Relaxed structures from a DFT study of N at the Σ7 (321)[-111] symmetric tilt grain boundary in bcc Mo

They can include metastable forms and reference structures, such as a clean host or a free molecule. Learned potentials proposed many of the starting structures, and made any amorphous part.

A slab (Mo150N), relaxed in r2SCAN with the first 20 atoms held:
151
Lattice="7.2764 6.8065 0 -6.3669 6.8065 0 0 0 37.22" pbc="T T F"
Mo 0.014 1.483 17.141
Mo -3.624 8.29 17.141
Mo -0.895 8.29 17.141
Mo 1.833 8.29 17.141
Mo 4.562 8.29 17.141
Mo -2.746 5.765 18.059
Mo -0.018 5.765 18.059
Mo 2.711 5.765 18.059
Mo 5.44 5.765 18.059
Mo 1.801 12.571 18.059
Mo -0.871 1.008 19.441
Mo -4.51 7.814 19.441
Mo -1.781 7.814 19.441
Mo 0.948 7.814 19.441
Mo 3.676 7.814 19.441
Mo -1.858 3.556 19.504
Mo 0.871 3.555 19.504
Mo 3.599 3.556 19.504
Mo -0.039 10.362 19.504
Mo 2.69 10.362 19.504
N 0.586 1.272 6.524
Mo -0.001 5.713 6.485
Mo 2.673 5.714 6.494
Mo 5.343 5.726 6.5
Mo -2.741 5.771 6.499
Mo -5.499 6.021 6.479
Mo 0.846 3.218 7.14
Mo -1.948 3.419 7.23
Mo -0.006 10.2 7.233
Mo 2.678 10.186 7.223
Mo -2.735 10.189 7.282
Mo 0.917 7.756 7.929
Mo 3.613 7.771 7.935
Mo 6.323 7.772 7.914
Mo -1.763 7.754 7.965
Mo -4.404 7.756 8.055
Mo -3.609 5.311 8.819
Mo -0.856 5.303 8.797
Mo 1.843 5.332 8.823
Mo 4.568 5.331 8.822
Mo 0.942 12.165 8.803
Mo 0.041 2.891 9.638
Mo 1.85 9.706 9.649
Mo -2.704 2.895 9.652
Mo 2.77 2.916 9.667
Mo -0.853 9.709 9.662
Mo -5.433 7.272 10.505
Mo -2.677 7.26 10.524
Mo 0.036 7.271 10.496
Mo 2.756 7.268 10.49
Mo 5.477 7.278 10.502
Mo -1.804 4.828 11.364
Mo 0.917 4.829 11.367
Mo 3.654 4.833 11.378
Mo 0.01 11.644 11.362
Mo 2.735 11.64 11.364
Mo -0.904 2.402 12.197
Mo 1.828 2.402 12.201
Mo -1.804 9.209 12.203
Mo 0.925 9.208 12.196
Mo 3.645 9.213 12.2
Mo -3.628 6.779 13.038
Mo -0.895 6.777 13.044
Mo 1.827 6.779 13.038
Mo 4.554 6.781 13.035
Mo 0.916 13.588 13.039
Mo -2.714 4.349 13.889
Mo 0.015 4.347 13.892
Mo 2.743 4.348 13.892
Mo -0.892 11.153 13.893
Mo 1.832 11.157 13.891
Mo 0.919 1.927 14.702
Mo -2.718 8.734 14.704
Mo 0.012 8.734 14.707
Mo 2.739 8.734 14.704
Mo 5.467 8.734 14.705
Mo -4.546 6.284 15.542
Mo -1.817 6.285 15.542
Mo 0.912 6.283 15.544
Mo 3.64 6.285 15.542
Mo 6.368 6.285 15.541
Mo -0.897 3.863 16.471
Mo 1.834 3.863 16.475
Mo -1.804 10.671 16.473
Mo 0.925 10.669 16.475
Mo 3.653 10.67 16.473
Mo -2.751 5.811 20.867
Mo -0.023 5.811 20.867
Mo 2.706 5.811 20.868
Mo 5.434 5.811 20.867
Mo 1.796 12.617 20.866
Mo 0.003 1.533 21.752
Mo -3.635 8.339 21.752
Mo -0.907 8.339 21.751
Mo 1.822 8.339 21.752
Mo 4.551 8.339 21.752
Mo -3.631 3.908 22.44
Mo -0.903 3.908 22.44
Mo 1.826 3.908 22.44
Mo -1.812 10.714 22.44
Mo 0.916 10.714 22.44
Mo -4.565 6.334 23.366
Mo -1.836 6.334 23.366
Mo 0.892 6.334 23.366
Mo 3.621 6.334 23.366
Mo 6.35 6.334 23.366
Mo -1.834 1.973 24.19
Mo 0.895 1.973 24.19
Mo -2.743 8.779 24.19
Mo -0.015 8.779 24.19
Mo 2.714 8.779 24.19
Mo -2.737 4.388 25.006
Mo -0.009 4.388 25.006
Mo 2.72 4.388 25.006
Mo -0.918 11.194 25.006
Mo 1.81 11.194 25.006
Mo -0.011 0.013 25.859
Mo -3.649 6.82 25.859
Mo -0.921 6.82 25.859
Mo 1.808 6.82 25.859
Mo 4.537 6.82 25.859
Mo -0.9 2.456 26.722
Mo 1.829 2.456 26.722
Mo -1.809 9.262 26.722
Mo 0.919 9.262 26.722
Mo 3.648 9.262 26.722
Mo -4.529 4.881 27.568
Mo -1.8 4.881 27.568
Mo 0.929 4.881 27.568
Mo 3.657 4.881 27.568
Mo 0.019 11.688 27.568
Mo -5.445 7.317 28.402
Mo -2.716 7.317 28.402
Mo 0.013 7.317 28.402
Mo 2.741 7.317 28.402
Mo 5.47 7.317 28.402
Mo -2.74 2.936 29.27
Mo -0.011 2.936 29.27
Mo 2.718 2.936 29.27
Mo -0.92 9.743 29.27
Mo 1.808 9.743 29.27
Mo -3.7 5.362 29.975
Mo -0.971 5.362 29.975
Mo 1.757 5.362 29.975
Mo 4.486 5.362 29.975
Mo 0.848 12.168 29.975
Mo -4.581 7.76 30.719
Mo -1.852 7.76 30.719
Mo 0.876 7.76 30.719
Mo 3.605 7.76 30.719
Mo 6.334 7.76 30.719
